Relaxed point defects in Ba4In2Te2S5 (P4/mbm)

Each is one defect in a periodic cell, named by the atoms that it adds and removes. Nearby atoms may have rearranged, and its site needn't be the most stable one. Unless it was free, the lattice is the bulk crystal's, which may come from another functional.

In in place of one S atom (Ba16In9S19Te8, charge +3), loosely relaxed in r2SCAN+rVV10:
52
Lattice="-8.3698 -8.3698 0 8.3698 -8.3698 0 0 -8.3698 11.0419" pbc="T T T"
Ba 1.285 -11.245 0.002
Ba 2.875 -7.063 0.011
Ba -1.302 -5.494 0.009
Ba -1.446 -13.641 0.096
Ba 5.261 -9.842 0.091
Ba -5.362 -6.991 0.054
Ba 1.403 -3.01 0.056
S -2.729 -15.556 2.115
S 1.208 -13.966 2.126
S -1.347 -11.215 2.187
S 7.147 -11.084 2.15
S 2.841 -9.7 2.18
S -5.624 -9.606 2.162
S -2.891 -7.051 2.17
S 1.307 -5.48 2.164
Ba 0.001 -8.352 3.003
Ba 4.16 -12.587 3.151
Ba -4.204 -12.527 3.153
Ba -0.002 -16.738 3.447
In -0.047 -12.6 3.734
In 4.252 -8.422 3.726
In 0.026 -4.114 3.745
In -4.235 -8.346 3.751
Te -5.647 -15.115 5.413
Te 6.753 -14.065 5.421
Te 1.619 -11.09 5.431
Te -2.674 -9.983 5.441
Te -2.688 -18.299 5.619
Te -1.545 -14.038 5.628
Te 1.541 -19.449 5.662
Te 2.72 -15.205 5.663
Ba 0.069 -8.381 7.031
In -0.078 -21.071 7.348
In -4.271 -16.682 7.327
In 0.056 -12.444 7.35
In 4.334 -16.818 7.361
Ba -0.002 -16.735 7.936
Ba -4.184 -12.563 7.892
Ba 4.159 -12.52 7.898
S -1.307 -19.647 8.904
S 2.904 -18.051 8.905
S -2.903 -15.425 8.909
S -7.297 -14.25 8.937
S 1.308 -13.829 8.918
S -1.129 -10.927 8.941
S 2.587 -9.512 8.893
S 5.851 -15.654 8.98
In -0.175 -8.336 10.271
Ba -2.875 -18.02 11.04
S -0.002 -16.736 11.02
S -4.216 -12.594 11.015
S 4.166 -12.542 11.021

In in place of one S atom (Ba16In9S19Te8, charge -1), loosely relaxed in r2SCAN+rVV10:
52
Lattice="-8.3698 -8.3698 0 8.3698 -8.3698 0 0 -8.3698 11.0419" pbc="T T T"
Ba 5.573 -9.541 0.022
Ba -1.363 -5.456 0.035
Ba 1.294 -2.901 0.004
Ba -5.544 -7.009 0.067
S 3.936 -12.183 0.507
S -2.801 -15.39 2.147
S -1.39 -11.269 2.114
In 2.772 -10.104 2.073
S -2.933 -7.146 2.148
S 1.297 -5.54 2.14
S 1.183 -13.987 2.153
S 7.1 -11.247 2.241
S -5.536 -9.74 2.199
Ba -4.138 -12.671 3.139
Ba -0.112 -8.363 3.077
Ba -0.007 -16.717 3.18
Ba 4.466 -12.798 3.43
In -0.048 -12.586 3.726
In 4.46 -8.648 3.692
In -4.22 -8.455 3.782
In 0.103 -4.188 3.77
Te 1.867 -10.89 4.814
Te 2.729 -6.918 5.389
Te 2.621 -15.204 5.538
Te -2.596 -9.944 5.54
Te -1.424 -5.826 5.548
Te -1.521 -13.988 5.618
Te -6.757 -11.021 5.561
Te -2.415 -18.273 5.773
In 0.018 -20.924 7.297
In 4.191 -16.758 7.295
In -4.186 -16.693 7.286
In 0.171 -12.102 7.324
Ba -0.061 -16.547 7.927
Ba -4.191 -12.526 7.883
Ba 4.043 -12.537 7.925
Ba 0.026 -8.473 7.901
S -1.409 -19.684 8.837
S 5.507 -15.407 8.835
S 2.834 -18.026 8.867
S -7.033 -13.897 8.86
S 2.875 -9.653 8.888
S -3.03 -15.315 8.986
S 1.225 -13.841 8.97
S -1.573 -11.375 9.101
Ba 1.015 -19.641 10.814
Ba -1.333 -22.287 11.04
Ba -2.95 -18.071 11.021
S -8.317 -16.765 11.016
S -0.115 -16.715 11.006
Ba 2.823 -15.425 10.976
S 4.159 -12.577 11.028

In in place of one S atom (Ba16In9S19Te8, charge -3), loosely relaxed in r2SCAN+rVV10:
52
Lattice="-8.3698 -8.3698 0 8.3698 -8.3698 0 0 -8.3698 11.0419" pbc="T T T"
Ba -1.286 -13.607 0.032
Ba -2.85 -9.675 0.014
Ba -5.396 -7.085 0.016
S 4.255 -4.283 0.016
Ba 1.522 -3.053 0.145
S 6.195 -7.695 1.566
S 1.263 -13.788 1.958
S 2.827 -9.694 2.075
S -1.262 -2.912 2.107
S -1.332 -11.206 2.208
S -5.41 -9.706 2.203
S -2.862 -7.067 2.196
S 1.318 -5.568 2.215
Ba 4.067 -12.481 3.109
Ba 0.07 -8.455 3.13
Ba -4.191 -12.596 3.249
Ba 0.102 -16.869 3.332
In 4.274 -7.841 3.405
In -0.034 -12.69 3.761
In -0.09 -4.256 3.76
In -4.202 -8.308 3.882
Te -1.743 -14.398 5.121
Te 2.379 -15.041 5.255
Te 5.59 -9.882 5.369
Te 6.686 -14.134 5.547
Te 1.475 -11.074 5.478
Te 1.455 -19.429 5.573
Te -5.908 -15.028 5.749
Te -2.721 -9.897 5.654
In -4.21 -16.711 7.2
In -0.083 -21.028 7.351
In 4.269 -16.165 7.531
In -0.547 -12.484 7.464
Ba 0.158 -8.498 7.499
Ba -4.257 -12.592 7.823
Ba 3.991 -12.53 7.797
Ba -0.001 -16.636 7.85
S -1.395 -19.556 8.815
S 2.813 -18.028 8.773
S -5.475 -18.007 8.928
S -2.871 -15.439 8.854
S 1.283 -13.817 8.932
S 1.258 -22.176 9.044
S 6.292 -15.824 9.236
S -0.851 -10.742 9.515
Ba 5.071 -18.294 10.936
In 8.121 -16.841 10.881
Ba 1.276 -19.556 10.967
S -0.035 -16.706 11.022
Ba 2.887 -15.453 11.011
Ba -1.296 -13.837 11.026
S -4.203 -12.712 10.961

In in place of one S atom (Ba16In9S19Te8, charge +2, atomic moments summing to 0.5 μB), loosely relaxed in r2SCAN+rVV10:
52
Lattice="-8.3698 -8.3698 0 8.3698 -8.3698 0 0 -8.3698 11.0419" pbc="T T T"
Ba 5.34 -9.816 0.046
Ba 2.878 -7.061 0.022
Ba -5.343 -6.99 0.044
Ba -1.287 -5.499 0.003
Ba -1.497 -13.539 0.156
S -2.825 -15.505 2.123
S 1.244 -13.882 2.114
S 7.14 -11.108 2.138
S -5.632 -9.594 2.137
S 1.288 -5.463 2.15
S -1.374 -11.163 2.228
S 2.851 -9.706 2.169
S -2.884 -7.048 2.176
Ba 4.175 -12.562 3.148
Ba 0.012 -8.341 3.054
Ba -4.262 -12.528 3.157
Ba -0.026 -16.689 3.308
In -0.038 -12.57 3.727
In -4.239 -8.358 3.742
In 4.202 -8.391 3.739
In 0.006 -4.128 3.753
Te -1.602 -5.74 5.448
Te -5.689 -15.143 5.489
Te -1.555 -14.11 5.527
Te 1.615 -11.115 5.461
Te -2.677 -9.982 5.451
Te 5.724 -9.934 5.544
Te 2.716 -15.209 5.641
Te 1.529 -19.462 5.666
In -4.177 -16.709 7.298
In 0.023 -12.591 7.299
Ba 0.081 -8.537 7.253
In -0.075 -21.104 7.361
In 4.342 -16.788 7.364
Ba 0.032 -16.753 7.927
Ba -4.134 -12.571 7.89
Ba 4.176 -12.516 7.91
S -1.284 -11.209 8.847
S -1.295 -19.625 8.887
S 2.926 -18.052 8.904
S -2.848 -15.411 8.887
S 1.345 -13.869 8.901
S 2.812 -9.611 8.867
S 5.798 -15.598 9.021
S -7.329 -14.232 9.02
In 8.183 -16.418 10.394
Ba 1.306 -19.614 11.036
Ba -2.877 -18.013 11.026
S 0.005 -16.745 11.031
S -4.206 -12.584 11.022
S 4.097 -12.506 11.04
Ba 1.327 -11.291 10.993

In in place of one S atom (Ba16In9S19Te8, charge -2, atomic moments summing to 0.6 μB), relaxed in r2SCAN+rVV10:
52
Lattice="-8.3698 -8.3698 0 8.3698 -8.3698 0 0 -8.3698 11.0419" pbc="T T T"
Ba -1.284 -13.595 0.005
Ba -2.847 -9.66 0.005
Ba -5.418 -7.07 0.006
Ba 1.509 -3.05 0.139
S 6.006 -7.589 1.657
S 1.234 -13.804 1.968
S 2.847 -9.65 2.139
S -1.276 -2.888 2.125
S -1.322 -11.206 2.187
S -5.435 -9.673 2.189
S -2.884 -7.057 2.196
S 1.357 -5.556 2.224
Ba 4.063 -12.531 3.129
Ba 0.031 -8.443 3.125
Ba -4.163 -12.521 3.207
Ba 0.085 -16.816 3.315
In 4.363 -8.108 3.569
In -0.061 -12.689 3.771
In -0.053 -4.229 3.755
In -4.226 -8.295 3.887
Te -1.813 -14.378 5.127
Te 2.358 -15.029 5.26
Te 5.646 -9.96 5.446
Te 6.726 -14.136 5.534
Te 1.468 -11.101 5.495
Te 1.508 -19.422 5.552
Te -5.806 -15.114 5.603
Te -2.717 -9.874 5.64
In -4.193 -16.742 7.241
In -0.067 -20.985 7.318
In 4.263 -16.18 7.516
In -0.524 -12.49 7.473
Ba 0.143 -8.456 7.465
Ba -4.235 -12.596 7.772
Ba 3.966 -12.533 7.789
Ba 0.028 -16.632 7.866
S -1.365 -19.556 8.819
S 2.841 -18.046 8.783
S -5.519 -17.985 8.932
S -2.875 -15.437 8.862
S -7.099 -13.878 8.934
S 1.284 -13.809 8.936
S 6.261 -15.833 9.269
S -0.859 -10.72 9.473
In 8.067 -16.838 10.896
Ba 1.293 -19.555 10.972
Ba 5.077 -18.298 10.966
S -0.019 -16.711 11.032
Ba 2.894 -15.45 10.988
Ba -1.286 -13.842 11.033
S -4.213 -12.702 10.958
S 4.258 -12.632 11.037

In in place of one Te atom (Ba16In9S20Te7, charge +1), relaxed in r2SCAN+rVV10:
52
Lattice="-8.3698 -8.3698 0 8.3698 -8.3698 0 0 -8.3698 11.0419" pbc="T T T"
S 0.014 -16.717 0.005
S -4.168 -12.538 0.001
S 4.217 -12.485 0
Ba -2.834 -9.686 0.026
S 0.065 -8.343 0
Ba -5.5 -7.027 0.028
Ba -1.298 -13.856 0.082
Ba 1.341 -11.215 0.079
S 5.248 -7.305 1.968
S 7.071 -11.226 2.115
S -2.899 -7.092 2.063
S 1.317 -5.476 2.113
S -5.511 -9.707 2.167
S 1.296 -13.843 2.256
S -1.3 -11.268 2.251
S 2.444 -10.114 2.937
Ba -0.018 -16.744 3.113
Ba 4.328 -12.704 3.082
Ba -4.176 -12.583 3.11
Ba -0.145 -8.224 3.083
In -4.18 -8.383 3.721
In 0.045 -4.134 3.711
In 4.12 -8.428 3.758
In 0.008 -12.544 3.949
Te -1.805 -14.381 5.422
Te 2.678 -15.137 5.482
Te -6.785 -10.973 5.511
Te -2.572 -9.875 5.502
Te 2.536 -6.886 5.532
Te -1.506 -5.686 5.511
In 2.082 -10.447 5.622
Te 5.627 -10.015 5.55
In -0.049 -12.62 6.893
In 0.049 -20.882 7.303
In -4.146 -16.666 7.329
In 4.22 -16.694 7.267
Ba -0.005 -16.727 7.891
Ba -4.172 -12.551 7.887
Ba 4.289 -12.553 7.973
Ba 0.001 -8.258 7.97
S 1.303 -13.789 8.635
S -1.204 -11.245 8.628
S -1.259 -19.602 8.913
S -5.452 -17.987 8.919
S 2.912 -18.018 8.866
S -2.859 -15.403 8.935
S 5.529 -15.386 8.877
S -7.033 -13.817 8.916
Ba 5.6 -18.087 10.857
Ba 2.84 -15.317 10.856
Ba -1.269 -13.822 10.969
Ba 1.339 -11.213 10.977

In in place of one Te atom (Ba16In9S20Te7, charge +3), loosely relaxed in r2SCAN+rVV10:
52
Lattice="-8.3698 -8.3698 0 8.3698 -8.3698 0 0 -8.3698 11.0419" pbc="T T T"
Ba 5.501 -9.691 0.031
Ba 2.885 -7.039 0.04
Ba -1.297 -5.482 0.013
Ba -1.28 -13.836 0.06
Ba -2.765 -9.665 0.077
Ba -5.487 -6.97 0.073
S -5.443 -9.629 2.128
S -2.863 -7.057 2.124
S 1.331 -5.446 2.148
S 7.097 -11.205 2.157
S 2.837 -9.752 2.227
S -2.82 -15.364 2.256
S 1.37 -13.773 2.255
S -1.24 -11.196 2.267
Ba 4.31 -12.639 3.032
Ba -0.075 -8.246 3.022
Ba 0.098 -16.757 3.106
Ba -4.196 -12.463 3.106
In 4.208 -8.365 3.664
In 0.022 -4.156 3.746
In 0.169 -12.387 3.847
In -4.149 -8.341 3.765
Te -1.523 -14.086 5.409
Te 2.659 -15.135 5.527
Te -6.794 -11.001 5.521
In 2.097 -10.444 5.495
Te 5.428 -10.121 5.506
Te -2.581 -9.884 5.538
Te 2.423 -7.142 5.491
Te -1.541 -5.718 5.505
In 0.013 -20.923 7.291
In 4.189 -16.722 7.305
In -4.287 -16.835 7.356
In -0.27 -12.839 7.471
Ba 0.048 -16.831 7.92
Ba -4.271 -12.51 7.918
Ba 4.334 -12.751 7.978
Ba -0.212 -8.21 7.98
S 2.386 -10.146 8.113
S -1.331 -11.22 8.843
S -1.312 -19.618 8.874
S 2.888 -18.046 8.884
S -3.009 -15.576 8.913
S -7.049 -13.876 8.878
S 1.328 -13.915 8.856
S 5.441 -15.467 9.011
S -4.164 -20.861 11.039
Ba 1.331 -19.597 11.03
S -8.308 -16.713 11.039
S 0.026 -16.71 10.999
S -4.147 -12.542 10.995
Ba 1.348 -11.204 11.011

In in place of one Te atom (Ba16In9S20Te7, charge -1), relaxed in r2SCAN+rVV10:
52
Lattice="-8.3698 -8.3698 0 8.3698 -8.3698 0 0 -8.3698 11.0419" pbc="T T T"
S 0 -16.746 0.04
Ba -1.301 -13.863 0.043
Ba 2.881 -7.093 0.012
S 4.177 -4.205 0.028
Ba 1.309 -2.884 0.034
S 1.307 -13.913 2.074
S -1.298 -11.287 2.084
S 2.855 -9.691 2.096
S -2.87 -7.071 2.129
S 5.481 -7.133 2.137
S 7.047 -11.242 2.167
S -5.483 -9.706 2.213
S 1.33 -5.483 2.172
Ba 4.145 -12.6 3.022
Ba -0.013 -8.355 3.036
Ba -0.016 -16.679 3.146
Ba -4.054 -12.571 3.142
In 4.077 -8.331 3.73
In 0.004 -4.171 3.748
In 0.256 -12.396 3.778
In -4.127 -8.39 3.75
Te 1.509 -19.32 5.522
Te 2.691 -15.163 5.501
Te -5.692 -15.01 5.497
Te -1.452 -14.125 5.514
In 1.416 -10.453 5.536
Te 5.382 -10.066 5.526
Te -2.528 -9.928 5.528
Te -1.555 -5.732 5.508
In 0.298 -12.457 7.238
In 0.002 -20.93 7.279
In -4.306 -16.671 7.298
In 4.232 -16.727 7.276
Ba -0.029 -16.687 7.883
Ba -4.055 -12.572 7.876
Ba 4.124 -12.602 8.003
Ba -0.025 -8.34 7.999
S 2.902 -18.065 8.816
S -1.333 -19.64 8.855
S -2.891 -15.474 8.887
S 5.497 -15.418 8.903
S -7.03 -13.865 8.854
S -1.264 -11.309 8.916
S 2.855 -9.654 8.938
S 1.31 -13.957 8.965
Ba 1.307 -19.627 10.982
Ba -2.87 -18.079 11.035
Ba 5.513 -18.086 11.014
S -0.005 -16.759 10.987
Ba -5.488 -15.447 11.034
Ba -1.295 -13.873 10.993
S -4.177 -12.574 10.997

In in place of one Te atom (Ba16In9S20Te7, charge +2, atomic moments summing to 0.6 μB), relaxed in r2SCAN+rVV10:
52
Lattice="-8.3698 -8.3698 0 8.3698 -8.3698 0 0 -8.3698 11.0419" pbc="T T T"
Ba 1.335 -11.223 0.033
Ba -1.279 -13.834 0.064
Ba -2.761 -9.69 0.136
Ba -5.51 -6.962 0.129
S -2.865 -15.425 2.136
S 7.103 -11.213 2.13
S -5.459 -9.645 2.145
S -2.844 -7.041 2.139
S 1.327 -5.444 2.121
S 2.857 -9.725 2.22
S 1.336 -13.772 2.341
S -1.24 -11.231 2.345
Ba 0.041 -16.751 3.12
Ba 4.313 -12.59 3.057
Ba -4.19 -12.523 3.117
Ba -0.025 -8.246 3.055
In 4.22 -8.348 3.698
In 0.041 -4.14 3.731
In -4.148 -8.34 3.756
In -0.002 -12.556 4.002
Te 2.665 -15.138 5.523
Te -1.712 -14.278 5.535
Te -6.786 -10.986 5.522
In 2.07 -10.499 5.471
Te 5.59 -10.029 5.513
Te -2.582 -9.877 5.535
Te 2.517 -6.971 5.493
Te -1.515 -5.698 5.508
In -0.094 -12.661 7.209
In 0.037 -20.899 7.308
In -4.275 -16.816 7.313
In 4.181 -16.73 7.305
Ba -0.005 -16.789 7.92
Ba -4.234 -12.557 7.918
Ba 4.336 -12.724 7.96
Ba -0.183 -8.214 7.959
S 2.41 -10.125 8.102
S 1.297 -13.891 8.789
S -1.321 -11.256 8.78
S -1.301 -19.618 8.903
S 2.868 -18.061 8.868
S -7.054 -13.866 8.907
S -3.076 -15.638 9.01
S 5.453 -15.457 8.986
S -4.167 -20.861 11.029
Ba 5.51 -18.062 11.031
S -8.309 -16.718 11.029
S 0.022 -16.72 11.021
Ba 2.872 -15.402 11.029
Ba -1.301 -13.853 10.98
S -4.158 -12.541 11.017
Ba 1.344 -11.207 10.975

In in place of one Te atom (Ba16In9S20Te7, charge -2, atomic moments summing to 0.3 μB), relaxed in r2SCAN+rVV10:
52
Lattice="-8.3698 -8.3698 0 8.3698 -8.3698 0 0 -8.3698 11.0419" pbc="T T T"
Ba -1.317 -13.874 0.015
Ba -2.889 -9.704 0.002
Ba -5.513 -7.06 0.015
S 4.166 -4.202 0
Ba 1.294 -2.892 0.008
S 1.257 -13.884 2.083
S -1.341 -11.282 2.071
S 2.885 -9.669 2.074
S 5.451 -7.122 2.108
S 7.042 -11.234 2.172
S -5.518 -9.709 2.195
S -2.879 -7.073 2.167
S 1.311 -5.502 2.171
Ba -0.039 -16.634 3.141
Ba -4.072 -12.6 3.136
Ba 4.121 -12.542 3.104
Ba 0.009 -8.443 3.102
In 0.007 -4.171 3.744
In 0.214 -12.318 3.834
In -4.189 -8.386 3.756
In 4.155 -8.409 3.762
Te 1.553 -19.365 5.522
Te -2.561 -18.253 5.52
Te 2.635 -15.155 5.503
Te -5.694 -15.108 5.504
Te -1.534 -14.09 5.517
In 1.853 -10.693 5.521
Te -2.611 -9.929 5.522
Te -1.542 -5.741 5.508
In 0.226 -12.342 7.192
In 0.004 -20.931 7.284
In -4.207 -16.748 7.265
In 4.18 -16.732 7.269
Ba -0.052 -16.631 7.89
Ba -4.086 -12.594 7.891
Ba 4.104 -12.55 7.924
Ba 0.003 -8.443 7.921
S 2.857 -18.056 8.831
S -1.329 -19.626 8.854
S -5.473 -18.023 8.94
S -2.924 -15.463 8.926
S 5.495 -15.424 8.86
S -7.058 -13.891 8.858
S 1.266 -13.898 8.949
S -1.337 -11.308 8.948
S 4.165 -20.934 11.031
Ba 1.291 -19.631 11.007
Ba 5.495 -18.063 11.015
S -0.017 -16.757 11.024
Ba 2.852 -15.441 11.022
Ba -1.32 -13.871 11.021
S -0.01 -8.389 11.04

In in place of one Ba atom (Ba15In9S20Te8, charge +1), loosely relaxed in r2SCAN+rVV10:
52
Lattice="-8.3698 -8.3698 0 8.3698 -8.3698 0 0 -8.3698 11.0419" pbc="T T T"
S 0.016 -16.719 0
S -4.181 -12.546 0.001
S 3.752 -12.318 0.007
In 1.989 -10.612 0.01
Ba -2.854 -9.765 0.001
Ba 2.967 -6.971 0
Ba -1.342 -5.477 0.004
S -2.831 -15.389 2.099
S 6.969 -11.304 2.112
S -5.501 -9.685 2.143
S -2.874 -7.075 2.087
S 1.222 -5.574 2.097
S 2.886 -9.672 2.218
S 1.314 -13.929 2.277
S -1.406 -11.243 2.295
Ba 0.013 -16.761 3.133
Ba -4.214 -12.56 3.132
Ba 4.11 -12.554 3.217
Ba 0.006 -8.458 3.207
In -4.179 -8.38 3.724
In -0.055 -4.232 3.704
In -0.032 -12.582 3.78
In 4.297 -8.282 3.753
Te 2.645 -15.213 5.535
Te -6.857 -11.047 5.459
Te -2.654 -9.922 5.543
Te 5.722 -9.924 5.501
Te 2.646 -6.841 5.498
Te -1.589 -5.782 5.467
Te -1.583 -14.16 5.552
Te 1.513 -11.043 5.596
In -0.049 -20.967 7.261
In -4.17 -16.74 7.315
In 4.285 -16.649 7.292
In -0.06 -12.625 7.336
Ba 0.004 -16.844 7.844
Ba -4.276 -12.555 7.829
Ba 4.132 -12.572 7.909
Ba -0.005 -8.392 7.907
S -1.44 -19.63 8.729
S 2.905 -18.05 8.836
S -7.068 -13.942 8.764
S 5.544 -15.377 8.933
S 1.213 -13.973 8.945
S -1.398 -11.321 8.925
S 2.875 -9.675 8.889
S -2.865 -15.431 8.953
Ba -1.117 -22.029 11.038
Ba 5.602 -17.941 11.031
S 0.247 -17.254 11.036
Ba -5.569 -15.408 11.035
Ba 1.319 -11.234 11.039

One S vacancy (Ba32In16S39Te16, charge +2), relaxed in r2SCAN+rVV10:
103
Lattice="8.3698 8.3698 -11.0419 8.3698 -8.3698 -11.0419 -8.3698 8.3698 -11.0419" pbc="T T T"
Te 9.946 5.731 -27.587
Te 5.736 6.8 -27.587
In 8.36 4.177 -25.842
In 4.177 8.38 -25.842
Ba 4.181 4.191 -25.225
Ba 12.547 4.18 -25.225
S 9.685 2.872 -24.258
S 7.048 5.486 -24.255
S 2.875 7.052 -24.257
S 5.484 9.693 -24.255
Ba 11.223 1.31 -22.085
Ba 3.005 1.411 -22.084
Ba 7.078 2.877 -22.085
S 4.181 4.206 -22.085
S 12.533 4.18 -22.085
Ba 1.31 5.516 -22.085
Ba 9.677 5.503 -22.085
Ba 5.503 7.062 -22.084
Ba 2.878 9.661 -22.084
Ba 1.411 13.733 -22.085
S 2.725 -1.188 -19.99
S 14.015 1.187 -19.99
S 1.187 2.725 -19.988
S -1.186 14.019 -19.99
S 11.245 -1.322 -19.917
S 5.496 1.321 -19.916
S 9.685 2.872 -19.913
S -1.322 5.498 -19.916
S 7.048 5.486 -19.914
S 2.873 7.052 -19.912
S 5.484 9.693 -19.915
S 1.319 11.243 -19.916
Ba 8.371 -0.001 -18.951
Ba -0.001 8.371 -18.951
Ba 4.181 4.192 -18.945
Ba 12.548 4.18 -18.946
Ba 0.001 0.001 -18.621
In 4.131 0.02 -18.362
In 12.609 -0.022 -18.362
In -0.022 4.133 -18.361
In 0.02 12.611 -18.362
In 8.36 4.176 -18.328
In 4.177 8.379 -18.328
Te 5.704 -1.545 -16.617
Te 11.037 1.543 -16.617
Te 1.548 5.699 -16.616
Te 9.946 5.729 -16.582
Te 5.735 6.799 -16.582
Te -1.549 11.042 -16.618
Te 9.919 -2.673 -16.51
Te 2.635 1.57 -16.547
Te -1.575 2.64 -16.546
Te 6.822 2.67 -16.512
Te -2.667 6.826 -16.51
Te 2.666 9.913 -16.512
In 8.35 -4.241 -14.766
In 4.193 -0.01 -14.8
In 0.01 4.193 -14.799
In 8.392 4.236 -14.767
In 4.238 8.348 -14.766
In -4.239 8.391 -14.765
Ba 8.37 8.368 -14.507
Ba 8.371 -0.002 -14.177
Ba -4.178 4.189 -14.182
Ba 4.189 4.177 -14.183
Ba -0.001 8.37 -14.177
Ba 0 0 -14.136
S 7.05 -2.874 -13.212
S 2.886 -1.324 -13.213
S 5.497 1.316 -13.216
S 1.322 2.883 -13.214
S 9.692 2.871 -13.212
S -1.315 5.497 -13.215
S 2.874 7.048 -13.212
S -2.875 9.692 -13.211
S 9.556 -5.65 -13.138
S 7.183 5.644 -13.139
S -5.646 7.182 -13.137
S 5.645 9.557 -13.138
Ba 6.958 -5.364 -11.043
Ba 5.492 -1.292 -11.043
S 0 0 -11.043
S 8.37 0 -11.043
Ba 2.867 1.307 -11.043
Ba -1.307 2.866 -11.043
Ba 7.06 2.853 -11.043
S -4.164 4.188 -11.043
S 4.189 4.163 -11.043
Ba 1.292 5.492 -11.043
Ba 5.365 6.958 -11.044
Ba -2.853 7.059 -11.043
S 0 8.369 -11.043
S 2.886 -1.324 -8.873
S 5.495 1.317 -8.87
S 1.322 2.883 -8.873
S -1.315 5.498 -8.87
Ba 0 -0.001 -7.95
Ba -4.178 4.189 -7.904
Ba 4.189 4.178 -7.903
In 4.193 -0.011 -7.286
In 0.01 4.193 -7.286
Te 2.634 1.57 -5.541
Te -1.575 2.639 -5.54

One Ba vacancy (Ba31In16S40Te16, charge -2), relaxed in r2SCAN+rVV10:
103
Lattice="8.3698 8.3698 -11.0419 8.3698 -8.3698 -11.0419 -8.3698 8.3698 -11.0419" pbc="T T T"
Ba 8.353 8.356 -29.995
Te 9.912 5.721 -27.604
Te 5.737 6.832 -27.609
In 8.339 4.179 -25.838
In 4.147 8.332 -25.803
Ba 12.54 4.168 -25.217
Ba 8.36 8.365 -25.206
Ba 4.181 12.544 -25.207
Ba 4.085 4.232 -25.121
S 5.498 9.684 -24.261
S 9.664 2.873 -24.249
S 7.063 5.508 -24.248
S 2.866 7.05 -24.204
Ba 11.261 1.338 -22.085
Ba 2.846 1.386 -22.087
Ba 7.056 2.87 -22.086
S 4.252 4.139 -22.085
Ba 9.689 5.499 -22.083
Ba 5.431 7.017 -22.084
S 8.366 8.365 -22.084
Ba 2.831 9.617 -22.085
S 4.179 12.551 -22.086
Ba 1.314 13.875 -22.085
S 13.892 1.337 -19.961
S 2.866 7.049 -19.964
S 2.87 -1.315 -19.927
S 11.266 -1.289 -19.923
S 5.498 1.306 -19.917
S 9.664 2.873 -19.922
S 7.064 5.508 -19.918
S 5.497 9.684 -19.911
S 1.32 11.25 -19.921
S -1.314 13.852 -19.92
S 1.309 2.744 -19.792
S -1.439 5.494 -19.791
Ba 8.373 0.001 -18.951
Ba 4.088 4.229 -19.048
Ba 12.54 4.167 -18.953
Ba 0.045 8.272 -19.048
Ba 8.358 8.366 -18.964
Ba 4.179 12.544 -18.965
In 4.149 8.332 -18.368
In 4.175 0.004 -18.337
In 12.594 0.039 -18.348
In -0.002 4.181 -18.348
In 8.344 4.18 -18.331
In -0.007 12.529 -18.331
Te 9.919 -2.641 -16.574
Te 5.724 -1.551 -16.582
Te 11.012 1.547 -16.568
Te 6.803 2.625 -16.564
Te 1.552 5.729 -16.553
Te 9.912 5.722 -16.562
Te 5.737 6.834 -16.559
Te 2.641 9.918 -16.562
Te -1.567 10.994 -16.564
Te 2.627 1.535 -16.547
Te -1.557 2.634 -16.544
Te -2.644 6.82 -16.547
In 8.361 -4.188 -14.781
In 4.185 -0.012 -14.791
In -0.006 4.181 -14.794
In 8.36 4.16 -14.797
In -4.198 8.374 -14.792
In 4.219 8.41 -14.78
Ba 4.185 4.188 -14.177
Ba 0.003 8.371 -14.176
Ba 8.353 8.355 -14.176
Ba 8.414 -0.098 -14.079
S 9.675 -5.624 -13.338
S 6.929 -2.875 -13.334
S 2.87 -1.317 -13.198
S 5.489 1.313 -13.214
S 1.312 2.877 -13.197
S 9.69 2.878 -13.211
S -1.307 5.497 -13.195
S 7.056 5.482 -13.205
S -5.5 7.055 -13.199
S 2.896 7.082 -13.202
S -2.873 9.677 -13.215
S 5.52 9.709 -13.169
S 8.364 -8.35 -11.043
Ba 7.287 -5.267 -11.043
S 4.205 -4.19 -11.042
Ba 5.57 -1.339 -11.041
S 8.322 0.069 -11.043
Ba 2.885 1.298 -11.043
Ba -1.33 2.856 -11.044
Ba 7.052 2.872 -11.043
S 4.173 4.193 -11.043
Ba 1.324 5.509 -11.042
Ba -2.886 7.072 -11.043
Ba 5.52 7.08 -11.042
S 0.008 8.359 -11.043
S 2.869 -1.318 -8.884
S 5.489 1.312 -8.873
S 1.31 2.878 -8.891
S -1.308 5.498 -8.89
Ba 4.184 4.188 -7.909
In 4.187 -0.012 -7.294
In -0.006 4.181 -7.292
Te 2.625 1.533 -5.54
Te -1.56 2.634 -5.542
